Relaxed crystal structures

Y2B3C2 (Cmmm), relaxed in PBE:
{"group": "Cmmm", "cell": {"a": 3.386, "b": 13.723, "c": 3.65}, "sites": [["Y", "4j", 0, 0.3638, 0.5], ["B", "2a", 0, 0, 0], ["B", "4i", 0, 0.2173, 0], ["C", "4i", 0, 0.1051, 0]]}

YB3C3 (Pmma), relaxed in PBE:
{"group": "Pmma", "cell": {"a": 8.182, "b": 3.702, "c": 4.957}, "sites": [["Y", "2a", 0, 0, 0], ["B", "4j", 0.0983, 0.5, 0.6269], ["C", "4j", 0.0926, 0.5, 0.3123], ["C", "2f", 0.25, 0.5, 0.817], ["B", "2f", 0.25, 0.5, 0.1375]]}

YB2C2 (Pbam), relaxed in PBE:
{"group": "Pbam", "cell": {"a": 5.361, "b": 10.336, "c": 3.809}, "sites": [["Y", "4g", 0.1392, 0.1482, 0], ["C", "4h", 0.3941, 0.0441, 0.5], ["C", "4h", 0.2951, 0.3096, 0.5], ["B", "4h", 0.3554, 0.4645, 0.5], ["B", "4h", 0.4859, 0.1888, 0.5]]}

Y2B3C5 (Amm2), relaxed in PBE:
{"group": "Amm2", "cell": {"a": 3.623, "b": 7.445, "c": 7.471}, "sites": [["Y", "4d", 0, 0.2522, 0.25], ["C", "2b", 0.5, 0, 0.1424], ["B", "2b", 0.5, 0, 0.8597], ["C", "2b", 0.5, 0, 0.3367], ["C", "2b", 0.5, 0, 0.6592], ["C", "4e", 0.5, 0.1533, 0.0064], ["B", "4e", 0.5, 0.1413, 0.5019]]}

Y2B3C5 (Pmc21), relaxed in PBE:
{"group": "Pmc2_1", "cell": {"a": 3.879, "b": 10.172, "c": 5.209}, "sites": [["Y", "2a", 0, 0.8968, 0.1392], ["Y", "2a", 0, 0.6026, 0.8547], ["C", "2b", 0.5, 0.7995, 0.3856], ["C", "2b", 0.5, 0.7113, 0.6067], ["C", "2b", 0.5, 0.0669, 0.2979], ["C", "2b", 0.5, 0.4385, 0.6983], ["C", "2b", 0.5, 0.2158, 0.3531], ["B", "2b", 0.5, 0.2829, 0.6316], ["B", "2b", 0.5, 0.9435, 0.4878], ["B", "2b", 0.5, 0.5632, 0.5119]]}

Y4B7C9 (Pm), relaxed in PBE:
{"group": "Pm", "cell": {"a": 5.283, "b": 3.842, "c": 10.258, "beta": 89.91}, "sites": [["Y", "1a", 0.139, 0, 0.8975], ["Y", "1a", 0.6386, 0, 0.1026], ["Y", "1a", 0.8592, 0, 0.6016], ["Y", "1a", 0.3572, 0, 0.3972], ["C", "1b", 0.3905, 0.5, 0.797], ["C", "1b", 0.8894, 0.5, 0.2037], ["C", "1b", 0.6041, 0.5, 0.7071], ["C", "1b", 0.109, 0.5, 0.2899], ["C", "1b", 0.2957, 0.5, 0.0675], ["C", "1b", 0.7973, 0.5, 0.9408], ["C", "1b", 0.7006, 0.5, 0.4381], ["C", "1b", 0.2026, 0.5, 0.5591], ["C", "1b", 0.3543, 0.5, 0.216], ["B", "1b", 0.8544, 0.5, 0.7858], ["B", "1b", 0.6347, 0.5, 0.2835], ["B", "1b", 0.1418, 0.5, 0.7148], ["B", "1b", 0.4881, 0.5, 0.9433], ["B", "1b", 0.9861, 0.5, 0.0612], ["B", "1b", 0.5117, 0.5, 0.5612], ["B", "1b", 0.0144, 0.5, 0.4367]]}

YB2C2 (I4/mcm), relaxed in PBE:
{"group": "I4/mcm", "cell": {"a": 5.344, "c": 7.195}, "sites": [["Y", "4a", 0, 0, 0.25], ["B", "8h", 0.3632, 0.8632, 0], ["C", "8h", 0.1621, 0.6621, 0]]}

B13C2 (R-3m), relaxed in PBE:
{"group": "R-3m", "cell": {"a": 5.656, "c": 12.119}, "sites": [["B", "18h", 0.1054, 0.8946, 0.8868], ["B", "18h", 0.1716, 0.8284, 0.0249], ["C", "6c", 0, 0, 0.3808], ["B", "3b", 0, 0, 0.5]]}
